Relaxed structures from a DFT study of C on Hf's site in HfZrO4 (P-1)

They can include metastable forms and reference structures, such as a clean host or a free molecule. Learned potentials proposed many of the starting structures, and made any amorphous part.

A periodic cell (CHf23O96Zr24, charge +3, atomic moments summing to 0.9 μB), relaxed in r2SCAN:
144
Lattice="4.2063 -10.4216 -5.2528 -4.2767 -10.3946 5.2606 -6.9153 -0.0147 -10.4522" pbc="T T T"
Zr -3.639 -10.687 -14.29
O -2.618 -8.92 -12.964
O -4.273 -11.256 -12.257
O -4.158 -6.083 -12.318
Zr -0.863 -10.289 -11.946
Hf -3.173 -12.801 -11.547
O -4.867 -13.886 -11.256
Hf -3.251 -7.593 -11.35
O -4.897 -8.699 -11.202
O -6.854 -16.78 -10.563
O -1.558 -11.694 -10.585
O -6.66 -6.515 -10.565
O -6.672 -1.392 -10.585
O -6.699 -11.707 -10.542
O -2.049 -9.158 -10.378
O -3.875 -12.2 -9.621
O -3.925 -6.934 -9.573
Hf -5.62 -13.248 -9.362
Hf -0.466 -8.04 -9.395
Hf -5.578 -2.814 -9.371
Hf -5.656 -8.066 -9.334
Zr -7.948 -15.81 -9.013
Zr -2.67 -15.797 -8.881
Zr -7.863 -10.659 -8.888
Zr -2.696 -10.652 -8.92
Zr -7.834 -5.417 -8.929
Zr -2.669 -5.395 -8.908
O -4.499 -14.901 -8.704
O -4.435 -9.566 -8.654
O 0.68 -9.556 -8.698
O -4.397 -4.31 -8.633
O -6.402 -18.099 -8.088
O -1.115 -11.814 -7.958
O -1.119 -6.581 -7.993
O -6.187 -1.247 -7.986
O -6.27 -11.809 -7.926
O -6.224 -6.548 -7.942
O -6.706 -14.357 -7.698
O -1.653 -14.319 -7.734
O -6.723 -9.055 -7.706
O -1.615 -9.072 -7.745
O -6.707 -3.799 -7.715
O 1.704 -11.316 -7.057
O -3.453 -16.52 -7.032
O -8.573 -11.31 -6.972
O -3.4 -11.298 -7.003
O -3.409 -6.061 -6.995
O -8.542 -6.141 -6.94
Zr -0.011 -10.188 -6.755
Zr -5.083 -15.324 -6.665
Zr -5.119 -10.22 -6.736
Zr -5.119 -4.946 -6.733
Hf -7.252 -7.557 -6.401
Hf -2.266 -18.039 -6.313
Hf -7.386 -12.824 -6.289
Hf -2.195 -12.794 -6.299
Hf -2.243 -7.604 -6.325
O -4.005 -19.113 -6.057
O -9.079 -13.92 -5.989
O -3.939 -13.865 -6.025
O -3.984 -8.653 -6.041
O 1.153 -8.685 -6.046
O -3.937 -3.446 -6.029
O -8.957 -8.779 -5.682
O -5.864 -16.874 -5.396
O -0.7 -16.92 -5.335
O -5.773 -11.72 -5.315
O -0.659 -11.699 -5.337
O -5.894 -6.476 -5.301
O -0.685 -6.496 -5.348
O -1.163 -14.358 -5.112
O -6.26 -14.313 -5.06
O -6.263 -9.172 -5.107
O -1.176 -9.144 -5.12
O -6.246 -3.92 -5.085
O -1.141 -3.927 -5.113
O 2.112 -12.182 -4.452
O -3.041 -17.369 -4.44
O -2.981 -12.162 -4.415
O -8.124 -12.125 -4.397
C -8.65 -8.489 -4.442
O 2.092 -6.959 -4.433
O -3.004 -6.949 -4.419
O -2.977 -1.735 -4.441
O -8.119 -7.334 -4.281
Hf 0.4 -8.042 -4.153
Hf 0.388 -13.262 -4.129
Hf -4.678 -13.244 -4.091
Hf -4.69 -8.041 -4.12
Hf -4.668 -2.828 -4.119
Zr -1.819 -15.879 -3.684
Zr -6.807 -10.707 -3.718
Zr -1.799 -10.638 -3.702
Zr -1.792 -5.447 -3.706
O -8.684 -9.405 -3.543
O -3.549 -14.771 -3.425
O 1.584 -14.751 -3.42
O -3.543 -9.541 -3.414
O 1.603 -9.53 -3.427
O -3.523 -4.337 -3.409
O -0.221 -16.991 -2.714
O -5.336 -11.788 -2.699
O -0.213 -11.779 -2.718
O -5.345 -6.587 -2.703
O -0.196 -6.569 -2.722
O -0.76 -19.472 -2.548
O -5.847 -14.264 -2.458
O -0.735 -14.274 -2.485
O -5.857 -9.086 -2.489
O -0.709 -9.07 -2.49
O -0.673 -3.862 -2.495
O -2.554 -16.528 -1.79
O -7.666 -11.263 -1.81
O -2.531 -11.29 -1.793
O -2.515 -6.112 -1.791
Zr -4.251 -15.419 -1.492
Zr 0.827 -15.406 -1.484
Zr -4.235 -10.178 -1.482
Zr 0.855 -10.218 -1.513
Zr -4.228 -5.019 -1.482
Zr 0.898 -5.004 -1.519
Hf -1.364 -12.795 -1.079
Hf -1.331 -7.606 -1.069
Hf -1.355 -2.428 -1.102
Hf -1.335 -18.04 -1.023
Hf -6.474 -12.816 -1.039
O -3.084 -13.876 -0.785
O -3.051 -3.499 -0.779
O -3.032 -8.704 -0.739
O -4.929 -11.678 -0.086
O -0.42 -19.69 -0.021
O -0.293 -14.26 0.139
O -5.385 -9.124 0.123
O -0.283 -9.145 0.144
O -0.225 -3.96 0.112
O -2.155 -12.1 0.815
O -2.081 -6.919 0.822
Hf -3.859 -13.202 1.093
Hf -3.808 -8.013 1.128
Zr -6.067 -10.602 1.544
O -2.693 -14.736 1.784
O -2.575 -9.412 1.988
O -4.467 -11.742 2.531
Zr -3.469 -10.245 3.741

A periodic cell (CHf11O48Zr12, charge -2), relaxed in r2SCAN:
72
Lattice="-6.0065 5.1987 -5.2178 -6.0416 -5.2094 -5.2139 -3.3502 0.0228 10.493" pbc="T T T"
O -8.573 -0.85 -7.107
Zr -10.305 0.246 -6.7
Hf -7.384 -2.394 -6.299
Hf -7.348 2.823 -6.276
O -9.058 1.741 -6.015
O -6.541 -4.083 -5.327
O -10.957 -1.248 -5.323
O -6.247 1.316 -5.08
O -11.338 1.302 -4.999
O -8.184 -1.728 -4.439
O -8.067 3.489 -4.403
Hf -9.852 -2.828 -4.141
Hf -9.766 2.397 -4.076
Zr -6.865 -0.314 -3.707
Zr -12.05 -0.205 -3.635
O -8.604 0.882 -3.384
O -10.507 -1.364 -2.718
O -5.277 3.879 -2.731
O -5.437 -1.225 -2.536
O -5.83 1.406 -2.49
O -10.929 1.345 -2.406
O -5.953 -4.003 -2.284
O -7.775 -1.028 -1.838
O -12.82 -0.922 -1.772
O -2.489 -0.85 -1.77
O -7.662 4.256 -1.828
Zr -9.334 0.212 -1.499
Zr -4.27 0.185 -1.512
Hf -6.43 -2.388 -1.084
Hf -6.455 2.838 -1.09
O -3.136 1.812 -0.84
O -8.151 -3.541 -0.708
O -8.124 1.693 -0.744
O -10.039 -1.307 -0.106
O -4.865 -1.288 -0.027
O -5.399 1.264 0.141
O -10.429 1.255 0.183
O -12.341 -1.729 0.836
O -7.25 -1.682 0.779
O -7.219 3.521 0.82
Hf -8.938 -2.827 1.1
Hf -8.901 2.394 1.136
Zr -11.088 -0.262 1.527
Zr -0.829 -0.125 1.5
Zr -6.03 -0.238 1.556
O -12.895 0.942 1.71
O -2.626 0.906 1.809
O -7.731 0.906 1.861
O -7.69 -4.19 1.981
O -4.452 -1.357 2.549
O -9.56 -1.333 2.484
O -9.539 3.88 2.555
O -10.067 -3.789 2.689
O -4.938 1.343 2.752
O -10.064 1.375 2.786
O -6.803 -0.974 3.45
Zr -3.317 0.221 3.718
Zr -8.585 -4.972 3.762
Zr -8.503 0.226 3.782
Hf -5.547 -2.357 4.244
Hf -5.587 2.812 4.152
O -7.263 1.706 4.484
O -7.161 -3.695 4.795
O -3.898 -1.294 5.106
O -9.322 -1.151 5.052
O -9.066 3.919 5.172
O -4.474 1.266 5.339
C -7.539 -3.42 6.142
O -6.152 -1.735 6.05
Hf -8.044 2.407 6.378
Zr -5.171 -0.222 6.771
O -6.881 0.885 7.065

A periodic cell (CHf11O48Zr12, charge -2), relaxed in r2SCAN:
72
Lattice="-6.0065 5.1987 -5.2178 -6.0416 -5.2094 -5.2139 -3.3502 0.0228 10.493" pbc="T T T"
O -8.589 -0.848 -7.091
Zr -10.289 0.304 -6.749
Hf -7.386 -2.382 -6.292
Hf -7.326 2.843 -6.273
O -9.039 1.763 -5.989
O -6.504 -4.023 -5.288
O -10.973 -1.226 -5.333
O -6.256 1.345 -5.069
O -11.339 1.325 -5.01
O -8.193 -1.708 -4.441
O -8.069 3.529 -4.41
Hf -9.864 -2.801 -4.147
Hf -9.752 2.412 -4.09
Zr -6.877 -0.294 -3.7
Zr -12.063 -0.185 -3.65
O -8.597 0.907 -3.368
O -10.517 -1.343 -2.725
O -5.298 3.907 -2.735
O -5.458 -1.201 -2.519
O -5.823 1.434 -2.482
O -10.928 1.356 -2.421
O -5.966 -3.963 -2.299
O -7.789 -1.02 -1.829
O -12.805 -0.878 -1.755
O -2.509 -0.853 -1.785
O -7.689 4.28 -1.815
Zr -9.337 0.214 -1.489
Zr -4.291 0.198 -1.507
Hf -6.447 -2.376 -1.068
Hf -6.463 2.87 -1.09
O -3.137 1.814 -0.846
O -8.171 -3.53 -0.697
O -8.136 1.719 -0.741
O -10.052 -1.304 -0.102
O -4.876 -1.268 -0.024
O -5.41 1.281 0.148
O -10.419 1.25 0.167
O -7.262 -1.672 0.806
O -7.25 3.55 0.822
O -12.352 -1.724 0.854
Hf -8.974 -2.818 1.11
Hf -8.913 2.395 1.146
Zr -11.136 -0.221 1.548
Zr -0.833 -0.084 1.504
Zr -6.035 -0.224 1.563
O -2.643 0.933 1.821
O -12.815 1.061 1.789
O -7.733 0.913 1.863
O -7.704 -4.166 1.986
O -9.579 -1.339 2.504
O -4.447 -1.349 2.544
O -9.546 3.889 2.561
O -10.12 -3.831 2.686
O -10.043 1.384 2.797
O -4.95 1.366 2.758
O -6.767 -0.924 3.516
Zr -3.346 0.242 3.725
Zr -8.538 -4.902 3.814
Zr -8.506 0.243 3.792
Hf -5.545 -2.402 4.184
Hf -5.595 2.835 4.159
O -7.287 1.749 4.476
O -7.169 -3.576 4.764
O -4.023 -1.277 5.141
O -9.335 -1.115 5.063
O -9.066 3.951 5.174
O -4.5 1.262 5.354
C -7.297 -3.05 6.215
O -6.199 -2.036 6.166
Hf -8.052 2.429 6.382
Zr -5.186 -0.25 6.796
O -6.916 0.825 7.015

A periodic cell (CHf11O48Zr12, charge +3, atomic moments summing to 0.8 μB), relaxed in r2SCAN:
72
Lattice="-6.0065 5.1987 -5.2178 -6.0416 -5.2094 -5.2139 -3.3502 0.0228 10.493" pbc="T T T"
O -8.565 -0.85 -7.138
Zr -10.331 0.196 -6.72
Hf -7.418 -2.461 -6.352
Hf -7.394 2.801 -6.341
O -9.07 1.704 -6.073
O -6.476 -4.056 -5.385
O -10.963 -1.262 -5.333
O -6.238 1.194 -5.187
O -11.372 1.288 -5.036
O -8.076 -1.687 -4.551
O -8.119 3.523 -4.502
Hf -9.855 -2.784 -4.15
Hf -9.793 2.426 -4.193
Zr -7.027 -0.152 -3.742
Zr -12.074 -0.189 -3.636
O -8.651 0.919 -3.413
O -5.072 -1.293 -3.134
O -5.31 3.86 -2.76
O -10.465 -1.321 -2.726
O -5.821 1.343 -2.533
O -10.905 1.379 -2.454
O -5.894 -3.948 -2.391
O -7.537 -0.945 -1.886
O -2.514 -0.886 -1.902
O -7.705 4.253 -1.889
O -12.784 -0.841 -1.727
Zr -14.636 0.113 -1.499
Zr -9.335 0.212 -1.494
Zr -4.223 0.258 -1.543
Hf -6.51 -2.518 -1.053
Hf -6.475 2.85 -1.123
O -3.095 1.782 -0.874
O -8.159 1.712 -0.775
O -8.116 -3.631 -0.631
O -4.925 -1.293 -0.244
O -9.955 -1.289 -0.092
O -10.534 1.286 0.101
O -5.352 1.304 0.098
O -13.418 1.305 0.493
O -12.315 -1.74 0.816
O -7.249 -1.688 0.763
O -7.29 3.6 0.769
Hf -8.909 -2.821 1.131
Hf -8.934 2.409 1.066
Zr -6.027 -0.209 1.439
Zr -11.031 -0.299 1.515
Zr -0.849 -0.127 1.464
O -12.867 0.84 1.604
O -7.724 0.937 1.792
O -2.586 0.991 1.818
O -7.627 -4.058 2.163
O -4.454 -1.34 2.456
O -9.543 3.911 2.494
O -10.129 -3.855 2.62
O -9.541 -1.373 2.6
O -10.051 1.393 2.69
O -4.93 1.371 2.695
O -6.785 -0.975 3.36
Zr -8.427 0.302 3.637
Zr -3.338 0.243 3.653
Hf -5.493 -2.347 4.029
Hf -5.551 2.826 4.137
O -7.243 1.731 4.425
O -4.167 -1.287 5.116
O -9.112 3.857 5.135
O -8.805 -1.348 5.193
O -4.445 1.308 5.294
O -6.683 -1.597 5.941
C -7.939 -1.458 6.176
Hf -8.038 2.429 6.317
Zr -5.134 -0.096 6.745
O -6.853 0.921 7.024

A periodic cell (CHf23O96Zr24, charge +3, atomic moments summing to 0.8 μB), relaxed in r2SCAN:
144
Lattice="4.2063 -10.4216 -5.2528 -4.2767 -10.3946 5.2606 -6.9153 -0.0147 -10.4522" pbc="T T T"
Zr -3.568 -10.583 -14.195
O -2.567 -9.16 -12.858
O -4.362 -11.347 -12.281
O -4.193 -6.141 -12.308
Zr -0.996 -10.213 -11.965
Hf -3.166 -12.805 -11.562
Hf -3.199 -7.744 -11.505
O -4.846 -13.942 -11.236
O -4.896 -8.74 -11.211
O -6.746 -11.75 -10.552
O -1.603 -11.691 -10.58
O -6.373 -16.979 -10.46
O -6.676 -6.53 -10.549
O -6.666 -1.374 -10.546
O -2.052 -9.159 -10.306
O -4.253 -17.224 -9.704
O -3.93 -12.158 -9.66
O -3.9 -7 -9.633
C -5.509 -17.089 -9.478
Hf -5.639 -13.232 -9.369
Hf -0.492 -8.029 -9.401
Hf -5.592 -2.828 -9.357
Hf -5.614 -8.075 -9.343
Zr -2.712 -5.454 -8.968
Zr -7.981 -15.787 -8.919
Zr -2.666 -15.734 -8.855
Zr -2.717 -10.668 -8.92
Zr -7.88 -10.638 -8.869
Zr -7.806 -5.454 -8.939
O 0.649 -9.555 -8.707
O -4.411 -14.7 -8.623
O -4.452 -9.574 -8.631
O -4.431 -4.359 -8.649
O -5.998 -16.908 -8.299
O -1.132 -11.805 -7.956
O -1.136 -6.576 -8.005
O -6.207 -1.358 -7.956
O -6.307 -11.772 -7.938
O -6.227 -6.587 -7.904
O -6.747 -14.293 -7.717
O -1.627 -14.292 -7.719
O -1.634 -9.077 -7.714
O -6.741 -9.049 -7.675
O -6.731 -3.869 -7.704
O 1.678 -11.315 -7.08
O -3.443 -16.503 -7.046
O -3.432 -11.319 -7.008
O -8.591 -6.236 -7.05
O -3.434 -6.1 -7.023
O -8.6 -11.273 -6.94
Zr -0.06 -10.217 -6.767
Zr -5.142 -15.362 -6.704
Zr -5.137 -10.212 -6.728
Zr -5.121 -4.959 -6.736
Hf -7.273 -7.569 -6.363
Hf -2.294 -18.031 -6.312
Hf -7.412 -12.818 -6.287
Hf -2.243 -12.814 -6.286
Hf -2.256 -7.605 -6.32
O -4.024 -19.099 -6.078
O 1.103 -8.663 -6.095
O -9.095 -13.924 -5.996
O -3.95 -13.91 -5.994
O -3.993 -8.672 -6.007
O -3.951 -3.456 -6.043
O -5.886 -16.925 -5.435
O -0.688 -6.494 -5.352
O -0.7 -16.918 -5.308
O -5.787 -11.718 -5.329
O -0.689 -11.701 -5.338
O -5.954 -6.486 -5.276
O -1.161 -14.352 -5.109
O -6.288 -14.344 -5.091
O -6.333 -9.122 -5.096
O -1.158 -9.136 -5.098
O -6.244 -3.91 -5.084
O -1.161 -3.925 -5.12
O -9.192 -9.115 -4.748
O -3.008 -1.725 -4.471
O -3.052 -17.358 -4.44
O -8.119 -12.169 -4.394
O -3.013 -12.15 -4.413
O 2.106 -12.126 -4.45
O -3.027 -6.928 -4.431
Hf -4.707 -13.262 -4.108
Hf 0.399 -13.208 -4.147
Hf -4.71 -8.03 -4.105
Hf 0.409 -8.03 -4.146
Hf -4.679 -2.813 -4.129
Zr -1.841 -15.859 -3.684
Zr -6.812 -10.717 -3.723
Zr -1.822 -10.636 -3.697
Zr -1.803 -5.439 -3.709
O -8.656 -9.575 -3.626
O -3.549 -14.748 -3.404
O 1.61 -14.715 -3.419
O -3.541 -9.508 -3.383
O 1.59 -9.505 -3.43
O -3.525 -4.324 -3.403
O -5.323 -11.788 -2.699
O -0.249 -11.766 -2.725
O -5.339 -6.564 -2.697
O -0.178 -6.562 -2.734
O -0.246 -16.99 -2.638
O -5.879 -14.262 -2.48
O -0.725 -14.251 -2.504
O -5.864 -9.068 -2.497
O -0.721 -9.06 -2.486
O -0.693 -3.85 -2.485
O -7.694 -11.247 -1.857
O -2.582 -16.512 -1.801
O -2.557 -11.311 -1.793
O -2.525 -6.135 -1.807
Zr 0.877 -15.352 -1.602
Zr -4.297 -15.402 -1.5
Zr -4.262 -10.184 -1.48
Zr 0.841 -10.24 -1.525
Zr -4.23 -5.014 -1.474
Zr 0.872 -5 -1.496
Hf -1.448 -18.118 -1.105
Hf -6.524 -12.778 -1.086
Hf -1.398 -12.799 -1.076
Hf -1.344 -7.619 -1.06
Hf -1.376 -2.399 -1.055
O -3.046 -3.497 -0.766
O -3.089 -13.899 -0.748
O -3.009 -8.764 -0.671
O -0.496 -19.679 -0.114
O -4.953 -11.682 -0.083
O -0.275 -14.412 0.095
O -5.398 -9.119 0.101
O -0.237 -3.962 0.117
O -0.281 -9.157 0.161
O -2.068 -17.349 0.746
O -2.187 -12.08 0.835
O -2.129 -6.882 0.783
Hf -3.896 -13.207 1.095
Hf -3.824 -8.004 1.129
Zr -6.117 -10.598 1.511
O -2.694 -14.705 1.841
O -2.546 -9.301 2.127
O -4.488 -11.727 2.535
O -5.016 -9.064 2.638
Zr -3.539 -10.297 3.713

A periodic cell (CHf11O48Zr12, charge +3, atomic moments summing to 0.9 μB), relaxed in r2SCAN:
72
Lattice="-6.0065 5.1987 -5.2178 -6.0416 -5.2094 -5.2139 -3.3502 0.0228 10.493" pbc="T T T"
O -8.63 -0.82 -7.159
Zr -10.371 0.246 -6.672
Hf -7.461 -2.197 -6.356
Hf -7.365 2.813 -6.288
O -9.08 1.727 -6.048
O -10.956 -1.267 -5.308
O -6.244 1.372 -5.091
O -11.368 1.293 -5
O -5.688 -3.993 -4.816
O -8.196 -1.649 -4.478
O -8.138 3.538 -4.449
Hf -9.816 -2.807 -4.076
Hf -9.781 2.403 -4.146
Zr -6.924 -0.19 -3.786
Zr -12.03 -0.23 -3.67
O -8.598 0.907 -3.42
O -5.069 -1.311 -2.882
O -10.459 -1.358 -2.688
O -5.35 3.843 -2.691
O -10.88 1.337 -2.463
O -5.785 1.325 -2.46
O -5.977 -3.976 -2.255
O -7.509 -0.929 -1.872
O -2.516 -0.893 -1.857
O -12.76 -0.878 -1.761
O -7.731 4.232 -1.791
Zr -14.494 0.09 -1.526
Zr -9.277 0.184 -1.517
Zr -4.202 0.287 -1.438
Hf -6.466 2.8 -1.055
Hf -6.51 -2.469 -1.004
O -8.195 -3.515 -0.663
O -8.166 1.705 -0.736
O -2.946 1.693 -0.713
O -4.926 -1.266 -0.156
O -9.989 -1.251 -0.091
O -10.509 1.316 0.128
O -5.344 1.317 0.178
O -7.231 -1.694 0.843
O -12.373 -1.636 0.808
O -7.275 3.547 0.806
Hf -8.922 2.382 1.132
Hf -8.905 -2.774 1.179
Zr -11.088 -0.205 1.486
Zr -6.033 -0.195 1.546
Zr -0.913 -0.219 1.629
O -13.081 0.959 1.626
O -7.737 0.915 1.852
O -2.58 0.961 1.917
O -7.693 -4.215 1.966
O -9.618 -1.307 2.486
O -4.435 -1.346 2.508
O -9.514 3.902 2.55
O -10.084 1.397 2.748
O -4.926 1.336 2.807
O -10.063 -3.83 2.894
O -6.776 -0.956 3.518
Zr -3.365 0.248 3.775
Zr -8.467 0.273 3.766
Hf -5.463 -2.402 4.026
Hf -5.541 2.824 4.191
O -7.25 1.749 4.498
O -7.16 -3.465 4.729
O -9.338 -1.1 5.029
O -4.308 -1.257 5.249
O -9.164 3.972 5.17
O -4.451 1.359 5.443
C -7.751 -3.779 5.863
Hf -8.037 2.449 6.362
O -7.56 -1.768 6.71
Zr -5.093 -0.019 6.906
O -6.814 0.979 7.111

A periodic cell (CHf11O48Zr12, charge +3, atomic moments summing to 0.9 μB), relaxed in r2SCAN:
72
Lattice="-6.0065 5.1987 -5.2178 -6.0416 -5.2094 -5.2139 -3.3502 0.0228 10.493" pbc="T T T"
O -8.682 -0.814 -7.181
Zr -10.398 0.248 -6.683
Hf -7.515 -2.207 -6.41
Hf -7.406 2.782 -6.246
O -9.094 1.686 -5.967
O -10.964 -1.292 -5.311
O -6.245 1.401 -5.081
O -11.421 1.263 -5.044
O -8.189 -1.731 -4.487
O -8.17 3.429 -4.387
Hf -9.849 -2.836 -4.099
Hf -9.86 2.375 -4.112
Zr -6.977 -0.196 -3.804
Zr -12.063 -0.268 -3.698
Zr -6.987 4.879 -3.534
O -8.671 0.829 -3.44
O -4.782 -1.823 -2.832
O -10.465 -1.38 -2.697
O -5.358 3.761 -2.672
O -5.794 1.215 -2.484
O -10.955 1.346 -2.433
O -6.053 -4.072 -2.34
O -7.469 -0.951 -1.918
O -12.786 -0.912 -1.808
O -2.469 -0.86 -1.788
O -7.756 4.175 -1.772
Zr -14.548 0.025 -1.607
Zr -9.331 0.167 -1.529
Zr -4.199 0.214 -1.46
Hf -6.52 -2.504 -1.053
Hf -6.46 2.725 -1.052
O -8.265 -3.464 -0.763
O -8.177 1.643 -0.761
O -3.031 1.709 -0.782
O -10.032 -1.253 -0.098
O -4.938 -1.305 -0.137
O -10.546 1.31 0.122
O -5.366 1.266 0.15
O -7.249 -1.751 0.813
O -12.436 -1.569 0.792
O -7.238 3.438 0.807
Hf -8.95 -2.802 1.137
Hf -8.93 2.354 1.112
Zr -11.129 -0.168 1.497
Zr -6.064 -0.238 1.528
O -7.806 -4.356 1.783
O -7.776 0.865 1.833
O -2.631 0.88 1.838
O -12.963 1.478 1.987
O -4.489 -1.355 2.528
O -9.671 -1.316 2.454
O -9.567 3.823 2.521
O -4.961 1.334 2.779
O -10.097 1.368 2.768
O -10.092 -3.842 2.873
O -6.814 -0.954 3.498
Zr -3.4 0.237 3.751
Zr -8.487 0.275 3.759
Hf -5.502 -2.351 4.129
Hf -5.559 2.823 4.168
O -7.345 -3.55 4.351
O -7.279 1.767 4.487
O -9.391 -1.087 5.013
O -8.444 -3.475 5.128
O -4.126 -1.245 5.173
O -9.243 4.118 5.21
O -4.509 1.335 5.42
O -6.432 -1.815 6.189
Hf -8.018 2.413 6.378
Zr -5.127 -0.118 6.833
C -7.217 -2.459 7.029
O -6.833 0.935 7.09

A periodic cell (CHf11O48Zr12, charge +4), relaxed in HSE06:
72
Lattice="-6.0065 5.1987 -5.2178 -6.0416 -5.2094 -5.2139 -3.3502 0.0228 10.493" pbc="T T T"
O -8.625 -0.853 -7.141
Zr -10.382 0.237 -6.665
Hf -7.495 -2.263 -6.336
Hf -7.394 2.803 -6.315
O -9.068 1.664 -6.013
O -10.935 -1.26 -5.29
O -6.237 1.264 -5.13
O -11.377 1.293 -5.011
O -5.623 -4.109 -4.812
O -8.125 -1.622 -4.509
O -8.172 3.584 -4.513
Hf -9.812 2.43 -4.157
Hf -9.81 -2.804 -4.068
Zr -12.023 -0.216 -3.661
Zr -7.008 -0.096 -3.688
O -8.614 0.996 -3.328
O -5.314 -1.283 -2.967
O -10.436 -1.335 -2.669
O -5.349 3.848 -2.69
O -10.905 1.342 -2.456
O -5.781 1.339 -2.464
O -5.975 -4.014 -2.255
O -2.606 -1.007 -2.015
O -12.75 -0.894 -1.776
O -7.593 -0.892 -1.834
O -7.753 4.212 -1.82
Zr -14.473 0.047 -1.531
Zr -9.323 0.222 -1.464
Zr -4.207 0.243 -1.515
Hf -6.519 -2.461 -1.055
Hf -11.545 -2.365 -1.003
Hf -6.459 2.812 -1.038
O -8.192 -3.509 -0.65
O -8.152 1.694 -0.695
O -2.943 1.656 -0.744
O -4.934 -1.26 -0.212
O -9.976 -1.22 -0.012
O -10.506 1.317 0.149
O -5.307 1.307 0.166
O -7.199 -1.676 0.847
O -12.369 -1.603 0.823
O -7.262 3.575 0.802
Hf -8.915 2.404 1.133
Hf -8.862 -2.758 1.207
Zr -11.072 -0.203 1.54
Zr -6.008 -0.182 1.523
Zr -0.917 -0.247 1.64
O -13.043 1.04 1.655
O -7.689 0.948 1.895
O -2.541 0.987 1.926
O -7.687 -4.225 1.987
O -4.456 -1.318 2.494
O -9.591 -1.298 2.622
O -9.525 3.919 2.551
O -10.045 1.389 2.741
O -4.891 1.35 2.801
O -10.053 -3.853 2.921
O -6.778 -0.944 3.516
Zr -8.387 0.324 3.74
Zr -3.343 0.266 3.766
Hf -5.47 -2.394 4.027
O -7.224 1.763 4.5
O -7.145 -3.532 4.738
O -4.304 -1.237 5.248
O -9.173 3.905 5.155
O -9.01 -1.248 5.279
O -4.425 1.378 5.448
C -7.709 -3.866 5.85
O -8.084 -1.625 6.302
Hf -8.031 2.449 6.354
Zr -5.047 0.011 6.899
O -6.802 0.963 7.091

A periodic cell (CHf11O48Zr12, charge +3, net moment 1 μB), relaxed in HSE06:
72
Lattice="-6.0065 5.1987 -5.2178 -6.0416 -5.2094 -5.2139 -3.3502 0.0228 10.493" pbc="T T T"
O -8.556 -0.844 -7.063
Zr -10.203 0.118 -6.671
Hf -7.379 2.798 -6.343
Hf -7.284 -2.389 -6.196
O -9.105 1.715 -6.05
O -6.418 -4.047 -5.253
O -10.937 -1.231 -5.302
O -11.422 1.297 -5.078
O -6.293 1.374 -5.098
O -8.157 3.519 -4.482
O -8.177 -1.659 -4.426
Hf -9.855 2.419 -4.171
Hf -9.861 -2.764 -4.071
Zr -7.012 -0.12 -3.788
Zr -12.097 -0.182 -3.611
O -8.671 0.915 -3.436
O -5.459 -2.511 -2.882
O -10.493 -1.296 -2.669
O -5.335 3.977 -2.734
O -5.937 -3.666 -2.478
O -10.91 1.382 -2.465
O -5.777 1.36 -2.478
O -7.506 -0.828 -1.857
O -2.556 -0.857 -1.828
O -7.658 4.349 -1.846
O -12.821 -0.864 -1.737
Zr -9.338 0.23 -1.492
Zr -14.603 0.168 -1.44
Zr -4.163 0.357 -1.438
Hf -6.485 2.87 -1.074
Hf -6.595 -2.334 -0.852
O -8.175 1.755 -0.778
O -3.07 1.818 -0.79
O -8.2 -3.523 -0.654
O -4.943 -1.204 -0.175
O -9.982 -1.272 -0.062
O -10.46 1.246 0.137
O -5.377 1.347 0.174
O -7.258 3.582 0.796
O -12.323 -1.704 0.889
O -7.272 -1.647 0.902
Hf -8.921 2.402 1.125
Hf -8.989 -2.84 1.189
Zr -0.963 -0.229 1.408
Zr -11.025 -0.274 1.558
Zr -6.045 -0.114 1.57
O -12.88 1.024 1.697
O -2.607 0.957 1.842
O -7.738 0.942 1.879
O -7.698 -4.16 2.058
O -4.458 -1.3 2.476
O -9.581 3.888 2.544
O -9.572 -1.368 2.585
O -10.141 -3.879 2.713
O -10.07 1.346 2.759
O -4.928 1.382 2.779
O -6.758 -0.879 3.525
Zr -3.343 0.254 3.715
Zr -8.479 0.26 3.809
Hf -5.483 -2.326 4.048
Hf -5.582 2.848 4.193
O -7.287 1.759 4.506
O -7.167 -3.558 4.799
O -4.118 -1.247 5.143
O -9.264 -1.081 5.17
O -9.13 3.904 5.158
O -4.494 1.293 5.38
C -6.847 -3.274 6.02
O -6.327 -2.125 6.176
Hf -8.037 2.446 6.363
Zr -5.149 -0.137 6.819
O -6.94 0.777 7.028
